La2GaSn2Ge (P-6m2)

La2GaSn2Ge was modelled from La2GaAl2Ge (P-6m2; itself a constructed crystal) by replacing Al by Sn.

We optimised the atoms and lattice with plane-wave r2SCAN in our DFT code, keeping the symmetry. For comparison we relaxed it with PBEsol (our DFT code).

Computing times, on virtual CPUs of a shared AMD EPYC server
Method | k-points | One run
r2SCAN (our DFT code) | 10×10×4 | 69 s on 1 CPU
PBEsol (our DFT code) | 10×10×4 | 37 s on 1 CPU
LAK (VASP) | 10×10×4 | not given
MS1 (VASP) | 10×10×4 | not given
HSE06 (our DFT code) | 8×8×3 | 56 s on 4 CPUs
HSEsol+SOC (our DFT code) | 8×8×3 | 2.9 min on 12 CPUs
One run is the wall time to compute the 6-atom cell from scratch, at fixed geometry with those k-points, plus any analysis of its bands, orbitals and charges, which differs between methods.

A machine-learned potential finds that this structure, once disturbed, distorts and gains at least 30 meV per atom. The plasma energy is the unscreened one, from the bands' slopes on the Fermi surface, which was sampled on a fine grid of its own, and not on the k-mesh. It is not the plasmon's energy, which is shifted by transitions between bands. Among metals that have been measured, Drude fits to optical data mostly come within 10% of such values for simple and noble metals. They are up to about 40% lower for transition metals and their compounds, and lower still for strongly correlated ones. The mean over directions is a root mean square. The product ρλ of resistivity and mean free path follows from the Fermi surface alone, which was sampled on a fine grid of its own, and not on the k-mesh. It assumes one mean free path λ for all electrons, and gives neither ρ nor λ by itself. The smaller it is, the less resistivity a thin film's or wire's surfaces add. As a guide to real films it is rough: among metals that have been measured, fits to resistivity against thickness match it for some, and are larger for most, at times tenfold. The mean over directions is a harmonic one.

The crystal is hexagonal, P-6m2 (No. 187), with a = 4.637 Å, c = 8.666 Å. Its sites are Sn 1e (2/3, 1/3, 0), 1f (2/3, 1/3, 1/2); Ga 1c (1/3, 2/3, 0); Ge 1d (1/3, 2/3, 1/2); La 2g (0, 0, 0.257).

At 0 K, PBEsol finds it unstable, with imaginary vibration at the zone centre (down to 58i cm⁻¹).

Property | r2SCAN | PBEsol
Formation energy (eV/atom) | −0.668 | −0.648
Volume per atom (Å³) | 26.89 | 25.74
Drude plasma energy (mean over directions), in eV | 3.83 | 3.82
Resistivity times mean free path, ρλ (mean over directions), in 10⁻¹⁶ Ω m² | 18.8 | 18.4

It has no band gap in r2SCAN. It has none in HSE06 or HSEsol+SOC either. PBEsol in the program GPAW has no result, as it didn't converge within the allowed steps. LDA in the program GPAW has no result, as it didn't converge within the allowed steps.